Relaxed crystal structures

Mg2PtGa (P63/mmc), relaxed in r2SCAN+rVV10:
{"group": "P6_3/mmc", "cell": {"a": 4.347, "c": 8.579}, "sites": [["Mg", "4f", "1/3", "2/3", 0.5828], ["Pt", "2c", "1/3", "2/3", 0.25], ["Ga", "2b", 0, 0, 0.25]]}

CeNi2Ga (Pmma), relaxed in r2SCAN+rVV10:
{"group": "Pmma", "cell": {"a": 5.016, "b": 3.988, "c": 6.555}, "sites": [["Ce", "2e", 0.25, 0, 0.2898], ["Ni", "2b", 0, 0.5, 0], ["Ni", "2e", 0.25, 0, 0.8713], ["Ga", "2f", 0.25, 0.5, 0.6684]]}

CeNi2Ga (Pnma), relaxed in r2SCAN+rVV10:
{"group": "Pnma", "cell": {"a": 7.271, "b": 6.321, "c": 5.606}, "sites": [["Ce", "4c", 0.0444, 0.25, 0.1743], ["Ni", "8d", 0.1681, 0.0556, 0.5815], ["Ga", "4c", 0.3768, 0.25, 0.8279]]}

Sc2RhGa (P4/mmm), relaxed in r2SCAN+rVV10:
{"group": "P4/mmm", "cell": {"a": 3.265, "c": 6.555}, "sites": [["Sc", "2g", 0, 0, 0.2386], ["Rh", "1c", 0.5, 0.5, 0], ["Ga", "1d", 0.5, 0.5, 0.5]]}

Sc2RhGa (Fm-3m), relaxed in r2SCAN+rVV10:
{"group": "Fm-3m", "cell": {"a": 6.541}, "sites": [["Sc", "8c", 0.25, 0.25, 0.25], ["Rh", "4a", 0, 0, 0], ["Ga", "4b", 0.5, 0.5, 0.5]]}

Y2RhGa (P21/m), relaxed in r2SCAN+rVV10:
{"group": "P2_1/m", "cell": {"a": 5.771, "b": 4.331, "c": 7.607, "beta": 110.7}, "sites": [["Y", "2e", 0.182, 0.25, 0.4155], ["Y", "2e", 0.7243, 0.25, 0.9335], ["Rh", "2e", 0.1529, 0.25, 0.7874], ["Ga", "2e", 0.6278, 0.25, 0.2925]]}

Y2RhGa (Fm-3m), relaxed in r2SCAN+rVV10:
{"group": "Fm-3m", "cell": {"a": 6.97}, "sites": [["Y", "8c", 0.25, 0.25, 0.25], ["Rh", "4a", 0, 0, 0], ["Ga", "4b", 0.5, 0.5, 0.5]]}

Rh2NbGa (I4/mmm), relaxed in r2SCAN+rVV10:
{"group": "I4/mmm", "cell": {"a": 3.991, "c": 7.326}, "sites": [["Rh", "4d", 0, 0.5, 0.25], ["Nb", "2a", 0, 0, 0], ["Ga", "2b", 0, 0, 0.5]]}

Y2GaSi (P21/m), relaxed in r2SCAN+rVV10:
{"group": "P2_1/m", "cell": {"a": 5.765, "b": 3.937, "c": 8.367, "beta": 107.85}, "sites": [["Y", "2e", 0.2082, 0.25, 0.4277], ["Y", "2e", 0.7145, 0.25, 0.9306], ["Ga", "2e", 0.6382, 0.25, 0.287], ["Si", "2e", 0.14, 0.25, 0.7876]]}
